Relaxed structures: Fm-3m K2Pt(111) on Pnma LaGaO3(110)

2 cells of K2Pt(111) on 1 of LaGaO3(110), with [10-1] along [001]; the film is strained by +4.0% and +3.6% in the plane and −3.5% along its normal. The learned potential PET-MAD placed the film on the substrate, for up to three pairs of terminations. DFT then relaxed up to 6 Å on each side of the interface, with the rest of the substrate held and the rest of the film rigid, and the same atoms of each slab alone.

The interface (18 Ga, 24 K, 18 La, 54 O and 12 Pt atoms), relaxed in r2SCAN+rVV10:
126
Lattice="5.5103 0 0 0 9.5152 0 0 0 60.48" pbc="T T F"
O 5.397 8.693 7.759
La 0.134 6.468 8.126
O 2.514 6.509 8.333
O 0.97 4.206 8.464
Ga 0.012 0.022 9.3
Ga 2.568 4.84 9.29
O 4.361 5.676 10.002
O 1.175 1.106 10.22
O 4.014 0.464 10.317
O 3.152 3.285 10.275
La 2.814 7.848 10.297
O 0.387 7.913 10.326
La 0.051 3.336 10.38
O 1.58 5.501 10.782
Ga 2.762 1.634 11.262
Ga 0.005 6.353 11.497
O 3.995 7.277 12.283
O 2.408 0.038 12.531
La 5.508 0.012 12.49
O 1.499 2.657 12.476
O 4.237 2.099 12.584
O 5.149 4.754 12.558
La 2.75 4.775 12.694
O 1.208 7.063 12.871
Ga 0 3.183 13.665
Ga 2.755 7.941 13.665
O 4.277 8.883 14.5
La 2.784 1.526 14.686
O 1.233 4.294 14.74
O 3.137 6.325 14.745
O 0.382 1.625 14.826
O 3.988 3.656 14.832
La 0.028 6.424 14.885
O 1.522 8.583 15.071
Ga 0 0.01 15.907
Ga 2.755 4.767 15.907
O 3.988 0.952 16.742
La 5.482 3.11 16.928
O 1.522 5.878 16.982
O 5.129 7.91 16.987
O 2.374 3.209 17.069
O 4.277 5.24 17.074
La 2.727 8.009 17.127
O 1.233 0.652 17.313
Ga 2.755 1.594 18.149
Ga 0 6.352 18.149
O 4.277 2.536 18.985
La 2.784 4.695 19.171
O 1.233 7.463 19.224
O 3.137 9.494 19.23
O 0.382 4.794 19.311
O 3.988 6.825 19.316
La 0.028 0.078 19.369
O 1.522 2.236 19.555
Ga 0 3.178 20.391
Ga 2.755 7.936 20.391
O 3.988 4.12 21.227
La 5.482 6.279 21.413
O 5.129 1.563 21.472
O 1.522 9.047 21.466
La 2.727 1.662 21.612
O 2.374 6.378 21.553
O 4.277 8.409 21.558
O 1.233 3.821 21.798
Ga 5.508 0.012 22.644
Ga 2.762 4.754 22.624
O 4.299 5.631 23.444
La 2.755 7.921 23.605
O 1.268 1.091 23.732
O 0.356 7.942 23.737
O 4.008 0.52 23.821
O 3.107 3.143 23.768
La 0.009 3.185 23.819
O 1.519 5.438 24.003
Ga 0.008 6.343 24.834
Ga 2.758 1.553 25.047
O 3.935 7.196 25.529
O 5.155 4.742 25.938
La 2.739 4.878 25.947
La 5.465 9.336 25.882
O 1.546 2.746 26.022
O 2.359 9.42 26.011
O 4.373 2.05 26.07
O 1.162 7.057 26.297
Ga 0 3.178 26.988
Ga 2.909 7.835 27.013
O 4.469 8.529 27.85
O 2.946 6.139 27.974
La 5.395 6.295 28.389
O 5.499 3.829 28.638
K 5.192 0.72 29.726
K 2.608 4.275 29.85
Pt 0.078 6.521 30.991
Pt 2.535 1.558 31.158
K 2.782 8.046 31.814
K 5.383 3.277 31.909
K 2.695 1.672 34.221
K 5.488 6.462 34.278
Pt 5.472 3.275 35.106
Pt 2.717 8.032 35.106
K 5.472 0.101 36.105
K 2.717 4.858 36.105
K 5.472 3.273 38.287
K 2.717 8.031 38.287
Pt 5.472 0.103 39.284
Pt 2.717 4.861 39.284
K 2.717 1.687 40.282
K 5.472 6.444 40.282
K 5.472 0.101 42.465
K 2.717 4.859 42.465
Pt 2.717 1.689 43.461
Pt 5.472 6.447 43.461
K 5.472 3.272 44.46
K 2.717 8.03 44.46
K 2.717 1.687 46.642
K 5.472 6.445 46.642
Pt 5.472 3.275 47.638
Pt 2.717 8.032 47.638
K 5.47 0.099 48.613
K 2.715 4.857 48.613
K 5.484 3.28 50.783
K 2.729 8.038 50.783
Pt 5.475 0.102 51.757
Pt 2.72 4.859 51.757
K 2.725 1.692 52.749
K 5.48 6.449 52.749

The strained slab of Fm-3m K2Pt(111) alone (24 K and 12 Pt atoms), relaxed in r2SCAN+rVV10:
36
Lattice="5.5103 0 0 0 9.5152 0 0 0 35.84" pbc="T T F"
K 5.499 0.105 6.546
K 2.744 4.863 6.546
Pt 2.743 1.69 7.486
Pt 5.498 6.447 7.486
K 5.5 3.275 8.51
K 2.744 8.033 8.51
K 2.745 1.689 10.673
K 5.5 6.447 10.673
Pt 5.499 3.274 11.656
Pt 2.744 8.031 11.656
K 5.499 0.099 12.655
K 2.744 4.857 12.655
K 5.499 3.272 14.837
K 2.744 8.029 14.837
Pt 5.499 0.102 15.833
Pt 2.744 4.859 15.833
K 2.744 1.685 16.832
K 5.499 6.443 16.832
K 5.499 0.1 19.014
K 2.744 4.858 19.014
Pt 2.744 1.688 20.011
Pt 5.499 6.445 20.011
K 5.499 3.271 21.009
K 2.744 8.029 21.009
K 2.744 1.686 23.192
K 5.499 6.444 23.192
Pt 5.499 3.274 24.188
Pt 2.744 8.031 24.188
K 5.497 0.098 25.162
K 2.742 4.856 25.162
K 0.001 3.279 27.333
K 2.756 8.037 27.333
Pt 5.502 0.1 28.307
Pt 2.747 4.858 28.307
K 2.752 1.69 29.299
K 5.507 6.448 29.299

The interface (18 Ga, 24 K, 18 La, 54 O and 12 Pt atoms), relaxed in r2SCAN+rVV10:
126
Lattice="5.5103 0 0 0 9.5152 0 0 0 57.6" pbc="T T F"
O 5.102 1.419 6.516
La 2.829 1.563 6.616
O 1.742 3.719 6.644
O 1.872 9.005 6.73
Ga 0.242 0.059 7.58
Ga 2.757 4.683 7.764
O 4.142 5.788 8.191
La 0.157 3.271 8.649
La 2.728 7.884 8.628
O 3.957 0.415 8.727
O 1.26 1.199 8.749
O 3.316 3.125 8.709
O 0.288 8.027 8.745
O 1.483 5.425 8.944
Ga 5.452 6.349 9.698
Ga 2.823 1.587 9.846
O 4.006 7.24 10.662
O 5.127 4.717 10.796
La 5.478 9.436 10.819
O 1.574 2.729 10.9
O 2.393 0.014 10.963
O 4.303 2.026 11.018
La 2.724 4.856 11.065
O 1.244 6.99 11.16
Ga 0 3.183 12.03
Ga 2.755 7.941 12.03
O 4.277 8.883 12.865
La 2.784 1.526 13.051
O 1.233 4.294 13.105
O 3.137 6.325 13.11
O 0.382 1.625 13.191
O 3.988 3.656 13.197
La 0.028 6.424 13.25
O 1.522 8.583 13.436
Ga 0 0.01 14.272
Ga 2.755 4.767 14.272
O 3.988 0.952 15.108
La 5.482 3.11 15.294
O 1.522 5.878 15.347
O 2.374 3.209 15.434
O 4.277 5.24 15.439
O 5.129 7.91 15.352
La 2.727 8.009 15.492
O 1.233 0.652 15.678
Ga 2.755 1.594 16.514
Ga 0 6.352 16.514
O 4.277 2.536 17.35
La 2.784 4.695 17.536
O 1.233 7.463 17.589
O 3.137 9.494 17.595
La 0.028 0.078 17.735
O 0.382 4.794 17.676
O 3.988 6.825 17.681
O 1.522 2.236 17.921
Ga 0 3.178 18.756
Ga 2.755 7.936 18.756
O 3.988 4.12 19.592
O 5.129 1.563 19.837
La 5.482 6.279 19.778
O 1.522 9.047 19.831
O 2.374 6.378 19.918
O 4.277 8.409 19.923
La 2.727 1.662 19.977
O 1.233 3.821 20.163
Ga 2.735 4.779 20.987
Ga 5.493 9.514 21.002
O 4.199 5.73 21.936
La 2.789 7.842 22.029
O 3.91 0.46 22.093
O 1.159 1.125 22.109
O 3.06 3.177 22.062
La 0.008 3.294 22.193
O 0.39 7.973 22.209
O 1.443 5.434 22.323
Ga 2.693 1.598 23.222
Ga 0.074 6.357 23.379
O 4.286 2.071 24.139
La 5.475 0.052 24.221
O 4.184 7.421 24.21
O 2.342 0.026 24.343
O 1.502 2.737 24.347
La 2.788 4.73 24.323
O 5.225 4.676 24.289
O 1.511 6.836 24.688
Ga 2.783 7.984 25.332
Ga 5.26 3.06 25.434
O 3.692 3.683 26.31
O 0.219 1.487 26.379
La 2.655 1.551 26.718
O 3.178 8.687 26.91
K 3.078 5.463 28.168
K 5.443 9.161 28.311
Pt 2.697 1.709 29.355
Pt 0.245 6.348 29.516
K 5.507 3.291 30.175
K 2.845 8.03 30.339
K 0.058 6.425 32.594
K 2.778 1.716 32.652
Pt 0.036 3.28 33.491
Pt 2.791 8.038 33.491
K 0.036 0.106 34.489
K 2.791 4.864 34.489
K 0.036 3.279 36.672
K 2.791 8.036 36.672
Pt 0.036 0.109 37.668
Pt 2.791 4.866 37.668
K 2.791 1.692 38.667
K 0.036 6.45 38.667
K 0.036 0.107 40.849
K 2.791 4.864 40.849
Pt 2.791 1.694 41.846
Pt 0.036 6.452 41.846
K 0.036 3.278 42.844
K 2.791 8.036 42.844
K 2.791 1.693 45.026
K 0.036 6.45 45.026
Pt 0.036 3.28 46.023
Pt 2.791 8.038 46.023
K 0.034 0.105 46.997
K 2.79 4.863 46.997
K 0.048 3.286 49.168
K 2.803 8.044 49.168
Pt 0.039 0.107 50.142
Pt 2.795 4.865 50.142
K 2.799 1.697 51.134
K 0.044 6.455 51.134

The interface (18 Ga, 24 K, 18 La, 54 O and 12 Pt atoms), relaxed in r2SCAN+rVV10:
126
Lattice="5.5103 0 0 0 9.5152 0 0 0 57.6" pbc="T T F"
O 2.406 6.041 6.522
O 4.608 8.413 6.597
La 0.14 6.249 6.654
O 4.757 4.139 6.784
Ga 3.097 4.709 7.577
Ga 5.481 9.45 7.774
O 1.237 1.104 8.417
La 2.917 7.907 8.603
O 4.123 5.893 8.674
La 0.02 3.222 8.823
O 3.028 3.272 8.792
O 0.554 7.936 8.792
O 4.084 0.525 8.874
O 1.294 5.295 8.882
Ga 2.732 1.595 9.726
Ga 0.038 6.351 9.92
O 4.102 7.419 10.733
O 2.372 0.034 10.943
La 5.49 0.003 10.95
O 1.475 2.617 10.893
O 4.228 2.115 11.01
O 5.122 4.748 10.974
La 2.717 4.785 10.983
O 1.328 6.92 11.241
Ga 0 3.183 12.075
Ga 2.755 7.941 12.075
O 4.277 8.883 12.911
La 2.784 1.526 13.097
O 0.382 1.625 13.237
O 3.988 3.656 13.242
O 1.233 4.294 13.15
O 3.137 6.325 13.156
La 0.028 6.424 13.296
O 1.522 8.583 13.482
Ga 0 0.01 14.317
Ga 2.755 4.767 14.317
O 3.988 0.952 15.153
La 5.482 3.11 15.339
O 1.522 5.878 15.393
O 5.129 7.91 15.398
O 2.374 3.209 15.479
O 4.277 5.24 15.484
La 2.727 8.009 15.538
O 1.233 0.652 15.724
Ga 2.755 1.594 16.559
Ga 0 6.352 16.559
O 4.277 2.536 17.395
La 2.784 4.695 17.581
O 1.233 7.463 17.635
O 3.137 9.494 17.64
O 0.382 4.794 17.721
O 3.988 6.825 17.726
La 0.028 0.078 17.78
O 1.522 2.236 17.966
Ga 0 3.178 18.802
Ga 2.755 7.936 18.802
O 3.988 4.12 19.637
La 5.482 6.279 19.823
O 5.129 1.563 19.882
O 1.522 9.047 19.877
La 2.727 1.662 20.022
O 2.374 6.378 19.963
O 4.277 8.409 19.969
O 1.233 3.821 20.208
Ga 5.505 0.004 21.036
Ga 2.722 4.769 21.02
O 4.104 5.753 21.986
O 0.34 7.944 22.102
La 2.772 7.952 22.127
O 4 0.561 22.186
O 1.259 1.069 22.193
La 0.028 3.171 22.224
O 3.127 3.163 22.183
O 1.345 5.289 22.306
Ga 5.49 6.359 23.221
Ga 2.804 1.603 23.447
O 4.184 7.381 24.239
La 2.76 4.935 24.273
O 1.468 6.917 24.26
La 5.499 9.392 24.269
O 1.602 2.799 24.408
O 5.133 4.768 24.375
O 2.535 9.453 24.387
O 4.442 2.057 24.509
Ga 0.068 3.221 25.398
Ga 2.427 7.923 25.522
O 0.804 8.522 26.34
O 2.957 6.402 26.482
La 5.37 6.354 26.771
O 0.223 3.922 27.019
K 0.204 0.74 28.198
K 2.656 4.412 28.309
Pt 5.448 6.497 29.394
Pt 2.903 1.612 29.504
K 2.726 8.066 30.156
K 0.026 3.304 30.304
K 2.772 1.687 32.579
K 5.504 6.491 32.667
Pt 0.002 3.298 33.476
Pt 2.757 8.055 33.476
K 0.002 0.123 34.474
K 2.758 4.881 34.474
K 0.002 3.296 36.657
K 2.757 8.053 36.657
Pt 0.002 0.126 37.653
Pt 2.757 4.883 37.653
K 2.758 1.709 38.652
K 0.002 6.467 38.652
K 0.002 0.124 40.834
K 2.757 4.882 40.834
Pt 2.757 1.712 41.83
Pt 0.002 6.469 41.83
K 0.002 3.295 42.829
K 2.758 8.053 42.829
K 2.757 1.71 45.011
K 0.002 6.468 45.011
Pt 0.002 3.298 46.008
Pt 2.757 8.055 46.008
K 0.001 0.122 46.982
K 2.756 4.88 46.982
K 0.015 3.303 49.153
K 2.77 8.061 49.153
Pt 0.006 0.124 50.127
Pt 2.761 4.882 50.127
K 2.766 1.714 51.119
K 0.011 6.472 51.119
